Relaxed structures from a DFT study of CHCC adsorbed on Al-terminated θ-CuAl2(001)

They can include metastable forms and reference structures, such as a clean host or a free molecule. Learned potentials proposed many of the starting structures, and made any amorphous part.

A slab (Al64C3Cu24H), relaxed in rev-vdW-DF2 with the first 48 atoms held:
92
Lattice="12.0884 0 0 0 12.0884 0 0 0 22.5" pbc="T T F"
Al 3.979 0.957 6
Al 10.023 0.957 6
Al 0.957 2.065 6
Al 7.001 2.065 6
Al 5.088 3.979 6
Al 11.132 3.979 6
Al 2.065 5.088 6
Al 8.11 5.088 6
Al 3.979 7.001 6
Al 10.023 7.001 6
Al 0.957 8.11 6
Al 7.001 8.11 6
Al 5.088 10.023 6
Al 11.132 10.023 6
Al 2.065 11.132 6
Al 8.11 11.132 6
Cu 0 0 7.218
Cu 6.044 0 7.218
Cu 3.022 3.022 7.218
Cu 9.066 3.022 7.218
Cu 0 6.044 7.218
Cu 6.044 6.044 7.218
Cu 3.022 9.066 7.218
Cu 9.066 9.066 7.218
Al 2.065 0.957 8.435
Al 8.11 0.957 8.435
Al 5.088 2.065 8.435
Al 11.132 2.065 8.435
Al 0.957 3.979 8.435
Al 7.001 3.979 8.435
Al 3.979 5.088 8.435
Al 10.023 5.088 8.435
Al 2.065 7.001 8.435
Al 8.11 7.001 8.435
Al 5.088 8.11 8.435
Al 11.132 8.11 8.435
Al 0.957 10.023 8.435
Al 7.001 10.023 8.435
Al 3.979 11.132 8.435
Al 10.023 11.132 8.435
Cu 0 0 9.653
Cu 6.044 0 9.653
Cu 3.022 3.022 9.653
Cu 9.066 3.022 9.653
Cu 0 6.044 9.653
Cu 6.044 6.044 9.653
Cu 3.022 9.066 9.653
Cu 9.066 9.066 9.653
Al 3.938 0.986 10.807
Al 10.024 0.959 10.793
Al 6.999 2.082 10.82
Al 5.087 3.963 10.823
Al 2.066 5.091 10.789
Al 8.147 5.056 10.805
Al 3.981 7.004 10.814
Al 10.018 6.97 10.784
Al 0.96 8.158 10.766
Al 11.126 9.985 10.767
Al 8.108 11.13 10.816
Al 2.067 11.161 10.783
Al 0.931 2.039 10.903
Al 11.172 3.989 10.895
Al 6.993 8.095 10.863
Al 5.101 10.028 10.854
Cu 0.045 6.149 12.035
Cu 12.032 11.997 12.036
Cu 9.026 8.972 12.128
Cu 3.061 9.156 12.122
Cu 5.973 0.013 12.151
Cu 2.871 3.042 12.232
Cu 9.217 3.002 12.231
Cu 6.111 6.027 12.155
Al 8.085 0.881 13.091
Al 5.07 2.137 13.11
Al 7.017 3.905 13.11
Al 3.989 5.166 13.091
Al 8.424 6.668 13.068
Al 2.125 7.151 13.095
Al 5.127 8.127 13.131
Al 11.148 8.141 13.119
Al 0.954 10.02 13.132
Al 6.954 10.001 13.128
Al 9.953 10.988 13.093
Al 3.682 11.443 13.063
Al 1.306 4.599 13.444
Al 1.652 1.07 13.489
Al 10.756 1.452 13.462
Al 10.446 4.917 13.464
C 0.202 1.77 14.731
C 11.919 4.362 14.882
C 0.002 3.008 14.986
H 11.945 4.983 15.787

A slab (Al64C3Cu24H), relaxed in rev-vdW-DF2 with the first 48 atoms held:
92
Lattice="12.0884 0 0 0 12.0884 0 0 0 22.5" pbc="T T F"
Al 3.979 0.957 6
Al 10.023 0.957 6
Al 0.957 2.065 6
Al 7.001 2.065 6
Al 5.088 3.979 6
Al 11.132 3.979 6
Al 2.065 5.088 6
Al 8.11 5.088 6
Al 3.979 7.001 6
Al 10.023 7.001 6
Al 0.957 8.11 6
Al 7.001 8.11 6
Al 5.088 10.023 6
Al 11.132 10.023 6
Al 2.065 11.132 6
Al 8.11 11.132 6
Cu 0 0 7.218
Cu 6.044 0 7.218
Cu 3.022 3.022 7.218
Cu 9.066 3.022 7.218
Cu 0 6.044 7.218
Cu 6.044 6.044 7.218
Cu 3.022 9.066 7.218
Cu 9.066 9.066 7.218
Al 2.065 0.957 8.435
Al 8.11 0.957 8.435
Al 5.088 2.065 8.435
Al 11.132 2.065 8.435
Al 0.957 3.979 8.435
Al 7.001 3.979 8.435
Al 3.979 5.088 8.435
Al 10.023 5.088 8.435
Al 2.065 7.001 8.435
Al 8.11 7.001 8.435
Al 5.088 8.11 8.435
Al 11.132 8.11 8.435
Al 0.957 10.023 8.435
Al 7.001 10.023 8.435
Al 3.979 11.132 8.435
Al 10.023 11.132 8.435
Cu 0 0 9.653
Cu 6.044 0 9.653
Cu 3.022 3.022 9.653
Cu 9.066 3.022 9.653
Cu 0 6.044 9.653
Cu 6.044 6.044 9.653
Cu 3.022 9.066 9.653
Cu 9.066 9.066 9.653
Al 0.921 2.1 10.74
Al 5.123 9.986 10.74
Al 10.033 0.951 10.827
Al 6.987 2.068 10.779
Al 5.091 3.965 10.779
Al 11.113 3.988 10.826
Al 2.08 5.128 10.802
Al 3.974 7.011 10.826
Al 10.014 6.992 10.831
Al 0.954 8.136 10.812
Al 7.011 8.09 10.827
Al 11.158 10.02 10.813
Al 8.149 11.146 10.803
Al 3.977 0.957 10.857
Al 8.1 5.078 10.876
Al 2.069 11.136 10.927
Cu 6.087 0.02 12.082
Cu 3.042 3.067 12.081
Cu 12.083 6.058 12.121
Cu 3.003 9.11 12.147
Cu 9.08 9.061 12.122
Cu 0.043 12.069 12.148
Cu 9.006 3.02 12.166
Cu 6.043 5.983 12.166
Al 8.182 0.876 13.098
Al 1.935 1.172 13.116
Al 11.155 2.106 13.104
Al 6.641 3.618 13.075
Al 0.938 3.973 13.083
Al 9.993 5.119 13.128
Al 3.898 5.161 13.098
Al 2.05 7.036 13.144
Al 8.141 6.97 13.127
Al 5.128 8.132 13.104
Al 11.255 8.233 13.064
Al 6.992 10.003 13.083
Al 4.177 11.015 13.105
Al 10.058 11.116 13.144
Al 4.711 1.692 13.489
Al 1.01 10.074 13.51
C 3.378 0.368 14.35
C 2.576 11.644 15.044
C 1.673 10.736 15.31
H 1.326 10.386 16.281

A slab (Al64C3Cu24H), relaxed in rev-vdW-DF2 with the first 48 atoms held:
92
Lattice="12.0884 0 0 0 12.0884 0 0 0 22.5" pbc="T T F"
Al 3.979 0.957 6
Al 10.023 0.957 6
Al 0.957 2.065 6
Al 7.001 2.065 6
Al 5.088 3.979 6
Al 11.132 3.979 6
Al 2.065 5.088 6
Al 8.11 5.088 6
Al 3.979 7.001 6
Al 10.023 7.001 6
Al 0.957 8.11 6
Al 7.001 8.11 6
Al 5.088 10.023 6
Al 11.132 10.023 6
Al 2.065 11.132 6
Al 8.11 11.132 6
Cu 0 0 7.218
Cu 6.044 0 7.218
Cu 3.022 3.022 7.218
Cu 9.066 3.022 7.218
Cu 0 6.044 7.218
Cu 6.044 6.044 7.218
Cu 3.022 9.066 7.218
Cu 9.066 9.066 7.218
Al 2.065 0.957 8.435
Al 8.11 0.957 8.435
Al 5.088 2.065 8.435
Al 11.132 2.065 8.435
Al 0.957 3.979 8.435
Al 7.001 3.979 8.435
Al 3.979 5.088 8.435
Al 10.023 5.088 8.435
Al 2.065 7.001 8.435
Al 8.11 7.001 8.435
Al 5.088 8.11 8.435
Al 11.132 8.11 8.435
Al 0.957 10.023 8.435
Al 7.001 10.023 8.435
Al 3.979 11.132 8.435
Al 10.023 11.132 8.435
Cu 0 0 9.653
Cu 6.044 0 9.653
Cu 3.022 3.022 9.653
Cu 9.066 3.022 9.653
Cu 0 6.044 9.653
Cu 6.044 6.044 9.653
Cu 3.022 9.066 9.653
Cu 9.066 9.066 9.653
Al 3.941 0.952 10.811
Al 0.915 2.093 10.77
Al 7.009 2.075 10.799
Al 5.101 3.961 10.805
Al 11.122 3.995 10.806
Al 8.147 5.104 10.818
Al 3.973 6.964 10.814
Al 7.013 8.124 10.816
Al 5.118 10.002 10.808
Al 2.087 11.121 10.759
Al 8.113 11.177 10.759
Al 10.053 0.964 10.93
Al 2.038 5.078 10.883
Al 10.045 7.015 10.854
Al 0.955 8.132 10.86
Al 11.148 10.023 10.851
Cu 0.049 12.06 12.015
Cu 5.98 0.019 12.091
Cu 2.966 3.016 12.141
Cu 6.074 6.031 12.112
Cu 3.087 9.023 12.114
Cu 9.084 9.088 12.13
Cu 9.154 2.987 12.206
Cu 0.008 6.088 12.228
Al 2.054 0.928 13.09
Al 5.103 2.137 13.081
Al 0.648 3.703 13.071
Al 7.019 3.953 13.1
Al 4.029 5.045 13.143
Al 9.966 5.156 13.123
Al 2.206 6.903 13.097
Al 8.123 7.011 13.133
Al 5.22 8.158 13.083
Al 11.224 8.315 13.13
Al 7.011 10.094 13.136
Al 3.977 11.149 13.105
Al 9.745 11.214 13.079
Al 7.924 1.046 13.168
Al 1.32 10.245 13.241
Al 11.047 1.631 13.571
C 12.039 9.585 14.599
C 10.893 11.963 14.634
C 11.376 10.8 14.829
H 0.289 9.011 15.473

A slab (Al64C3Cu24H), relaxed in rev-vdW-DF2 with the first 48 atoms held:
92
Lattice="12.0884 0 0 0 12.0884 0 0 0 22.5" pbc="T T F"
Al 3.979 0.957 6
Al 10.023 0.957 6
Al 0.957 2.065 6
Al 7.001 2.065 6
Al 5.088 3.979 6
Al 11.132 3.979 6
Al 2.065 5.088 6
Al 8.11 5.088 6
Al 3.979 7.001 6
Al 10.023 7.001 6
Al 0.957 8.11 6
Al 7.001 8.11 6
Al 5.088 10.023 6
Al 11.132 10.023 6
Al 2.065 11.132 6
Al 8.11 11.132 6
Cu 0 0 7.218
Cu 6.044 0 7.218
Cu 3.022 3.022 7.218
Cu 9.066 3.022 7.218
Cu 0 6.044 7.218
Cu 6.044 6.044 7.218
Cu 3.022 9.066 7.218
Cu 9.066 9.066 7.218
Al 2.065 0.957 8.435
Al 8.11 0.957 8.435
Al 5.088 2.065 8.435
Al 11.132 2.065 8.435
Al 0.957 3.979 8.435
Al 7.001 3.979 8.435
Al 3.979 5.088 8.435
Al 10.023 5.088 8.435
Al 2.065 7.001 8.435
Al 8.11 7.001 8.435
Al 5.088 8.11 8.435
Al 11.132 8.11 8.435
Al 0.957 10.023 8.435
Al 7.001 10.023 8.435
Al 3.979 11.132 8.435
Al 10.023 11.132 8.435
Cu 0 0 9.653
Cu 6.044 0 9.653
Cu 3.022 3.022 9.653
Cu 9.066 3.022 9.653
Cu 0 6.044 9.653
Cu 6.044 6.044 9.653
Cu 3.022 9.066 9.653
Cu 9.066 9.066 9.653
Al 0.939 2.068 10.772
Al 5.1 3.959 10.786
Al 11.118 3.978 10.834
Al 8.095 5.105 10.841
Al 3.952 6.978 10.834
Al 10.012 6.983 10.773
Al 0.966 8.064 10.84
Al 6.989 8.139 10.777
Al 5.109 10.048 10.84
Al 11.173 9.968 10.751
Al 2.116 11.146 10.832
Al 8.16 11.16 10.771
Al 4.007 0.981 10.851
Al 10.048 0.966 10.931
Al 7.025 2.071 10.91
Al 2.043 5.066 10.868
Cu 9.082 9.04 12.019
Cu 2.994 3.026 12.139
Cu 9.082 3.028 12.068
Cu 6.051 6.082 12.126
Cu 0.04 12.003 12.115
Cu 6.102 0.037 12.183
Cu 12.067 5.968 12.182
Cu 3.05 9.064 12.152
Al 2.043 0.967 13.15
Al 5.147 2.184 13.116
Al 0.725 3.715 13.06
Al 3.995 5.075 13.137
Al 2.13 6.923 13.127
Al 5.226 8.266 13.065
Al 0.88 9.85 13.065
Al 10.161 10.874 13.132
Al 3.936 11.225 13.118
Al 8.33 0.721 13.245
Al 9.887 5.364 13.213
Al 7.998 7.222 13.187
Al 11.038 8.024 13.167
Al 7.163 10.104 13.183
Al 6.925 4.105 13.275
Al 11.071 1.728 13.426
C 8.767 3.953 14.106
C 9.117 2.861 14.727
C 9.5 1.573 14.86
H 9.618 1.075 15.827

A slab (Al64C3Cu24H), relaxed in rev-vdW-DF2 with the first 48 atoms held:
92
Lattice="12.0884 0 0 0 12.0884 0 0 0 22.5" pbc="T T F"
Al 3.979 0.957 6
Al 10.023 0.957 6
Al 0.957 2.065 6
Al 7.001 2.065 6
Al 5.088 3.979 6
Al 11.132 3.979 6
Al 2.065 5.088 6
Al 8.11 5.088 6
Al 3.979 7.001 6
Al 10.023 7.001 6
Al 0.957 8.11 6
Al 7.001 8.11 6
Al 5.088 10.023 6
Al 11.132 10.023 6
Al 2.065 11.132 6
Al 8.11 11.132 6
Cu 0 0 7.218
Cu 6.044 0 7.218
Cu 3.022 3.022 7.218
Cu 9.066 3.022 7.218
Cu 0 6.044 7.218
Cu 6.044 6.044 7.218
Cu 3.022 9.066 7.218
Cu 9.066 9.066 7.218
Al 2.065 0.957 8.435
Al 8.11 0.957 8.435
Al 5.088 2.065 8.435
Al 11.132 2.065 8.435
Al 0.957 3.979 8.435
Al 7.001 3.979 8.435
Al 3.979 5.088 8.435
Al 10.023 5.088 8.435
Al 2.065 7.001 8.435
Al 8.11 7.001 8.435
Al 5.088 8.11 8.435
Al 11.132 8.11 8.435
Al 0.957 10.023 8.435
Al 7.001 10.023 8.435
Al 3.979 11.132 8.435
Al 10.023 11.132 8.435
Cu 0 0 9.653
Cu 6.044 0 9.653
Cu 3.022 3.022 9.653
Cu 9.066 3.022 9.653
Cu 0 6.044 9.653
Cu 6.044 6.044 9.653
Cu 3.022 9.066 9.653
Cu 9.066 9.066 9.653
Al 9.991 0.923 10.812
Al 3.956 0.961 10.816
Al 0.939 2.083 10.811
Al 6.978 2.083 10.805
Al 5.104 3.987 10.82
Al 11.138 3.972 10.802
Al 2.098 5.119 10.812
Al 8.127 5.106 10.829
Al 3.999 7.018 10.801
Al 10.005 6.983 10.829
Al 0.939 8.133 10.805
Al 5.124 9.986 10.85
Al 11.123 10.007 10.82
Al 8.091 11.111 10.802
Al 2.061 11.154 10.816
Al 7.022 8.089 10.95
Cu 6.004 0.018 12.107
Cu 9.058 2.99 12.111
Cu 3.026 3.055 12.128
Cu 0.032 6.053 12.111
Cu 6.083 6.07 12.137
Cu 9.041 9.028 12.137
Cu 3.004 9.107 12.107
Cu 12.055 12.085 12.127
Al 8.1 0.93 13.099
Al 2.037 0.985 13.121
Al 5.122 2.133 13.096
Al 11.159 2.1 13.084
Al 0.922 3.951 13.084
Al 6.994 3.971 13.118
Al 10.051 5.059 13.075
Al 3.974 5.152 13.104
Al 2.092 7.009 13.098
Al 11.139 8.116 13.118
Al 0.889 9.988 13.096
Al 9.958 11.136 13.104
Al 3.881 11.23 13.074
Al 4.903 8.042 13.215
Al 7.072 10.212 13.219
Al 8.201 6.908 13.407
C 6.107 9.005 14.44
C 6.92 8.191 15.089
C 7.824 7.282 15.334
H 8.224 6.88 16.261
